Relaxed surfaces of AuTaW2 (P4/nmm)

Miller indices refer to the conventional cell with roughly a = 3.2 Å, c = 13.3 Å. A slab's termination, or an adsorbate's site, needn't be the most stable one. Unless it was free, the lattice is the bulk crystal's, which may come from another functional.

A (001) slab with H added as an adsorbate (Au8HTa8W16), relaxed in r2SCAN with the first 20 atoms held:
33
Lattice="6.5087 0 0 0 6.5087 0 0 0 25.8329" pbc="T T F"
Au 2.441 2.441 6.109
Au 5.695 2.441 6.109
Au 2.441 5.695 6.109
Au 5.695 5.695 6.109
Ta 0.814 0.814 7.74
Ta 4.068 0.814 7.74
Ta 0.814 4.068 7.74
Ta 4.068 4.068 7.74
W 2.441 2.441 9.349
W 5.695 2.441 9.349
W 2.441 5.695 9.349
W 5.695 5.695 9.349
W 0.814 0.814 10.871
W 4.068 0.814 10.871
W 0.814 4.068 10.871
W 4.068 4.068 10.871
W 2.441 2.441 12.462
W 5.695 2.441 12.462
W 2.441 5.695 12.462
W 5.695 5.695 12.462
W 0.806 4.068 13.949
W 4.076 4.068 13.949
W 0.824 0.814 14
W 4.058 0.814 14
Ta 5.695 2.497 15.612
Ta 2.441 2.621 15.591
Ta 2.441 5.515 15.591
Ta 5.695 5.639 15.612
Au 0.872 0.814 17.089
Au 4.009 0.814 17.089
Au 0.732 4.068 17.38
Au 4.149 4.068 17.38
H 2.441 0.814 18.033

A (001) slab with H added as an adsorbate (Au8HTa8W16), relaxed in r2SCAN with the first 20 atoms held:
33
Lattice="6.5087 0 0 0 6.5087 0 0 0 25.8329" pbc="T T F"
Au 2.441 2.441 6.109
Au 5.695 2.441 6.109
Au 2.441 5.695 6.109
Au 5.695 5.695 6.109
Ta 0.814 0.814 7.74
Ta 4.068 0.814 7.74
Ta 0.814 4.068 7.74
Ta 4.068 4.068 7.74
W 2.441 2.441 9.349
W 5.695 2.441 9.349
W 2.441 5.695 9.349
W 5.695 5.695 9.349
W 0.814 0.814 10.871
W 4.068 0.814 10.871
W 0.814 4.068 10.871
W 4.068 4.068 10.871
W 2.441 2.441 12.462
W 5.695 2.441 12.462
W 2.441 5.695 12.462
W 5.695 5.695 12.462
W 4.072 0.818 13.948
W 4.072 4.064 13.948
W 0.807 0.821 14.002
W 0.807 4.061 14.002
Ta 2.586 2.441 15.571
Ta 2.539 5.695 15.595
Ta 5.563 5.695 15.58
Ta 5.592 2.441 15.682
Au 0.831 0.734 17.08
Au 0.831 4.148 17.08
Au 3.975 0.767 17.382
Au 3.975 4.115 17.382
H 0.091 2.441 17.581

A (001) slab with H added as an adsorbate (Au8HTa8W16), relaxed in r2SCAN with the first 20 atoms held:
33
Lattice="6.5087 0 0 0 6.5087 0 0 0 25.8329" pbc="T T F"
Au 2.441 2.441 6.109
Au 5.695 2.441 6.109
Au 2.441 5.695 6.109
Au 5.695 5.695 6.109
Ta 0.814 0.814 7.74
Ta 4.068 0.814 7.74
Ta 0.814 4.068 7.74
Ta 4.068 4.068 7.74
W 2.441 2.441 9.349
W 5.695 2.441 9.349
W 2.441 5.695 9.349
W 5.695 5.695 9.349
W 0.814 0.814 10.871
W 4.068 0.814 10.871
W 0.814 4.068 10.871
W 4.068 4.068 10.871
W 2.441 2.441 12.462
W 5.695 2.441 12.462
W 2.441 5.695 12.462
W 5.695 5.695 12.462
W 0.814 0.814 14.014
W 4.068 0.813 13.975
W 0.813 4.068 13.975
W 4.068 4.068 13.957
Ta 2.501 2.501 15.597
Ta 5.635 2.501 15.598
Ta 2.501 5.635 15.598
Ta 5.635 5.635 15.6
Au 0.814 0.814 17.085
Au 4.067 0.815 17.25
Au 0.815 4.067 17.25
Au 4.067 4.067 17.359
H 0.807 0.807 18.697
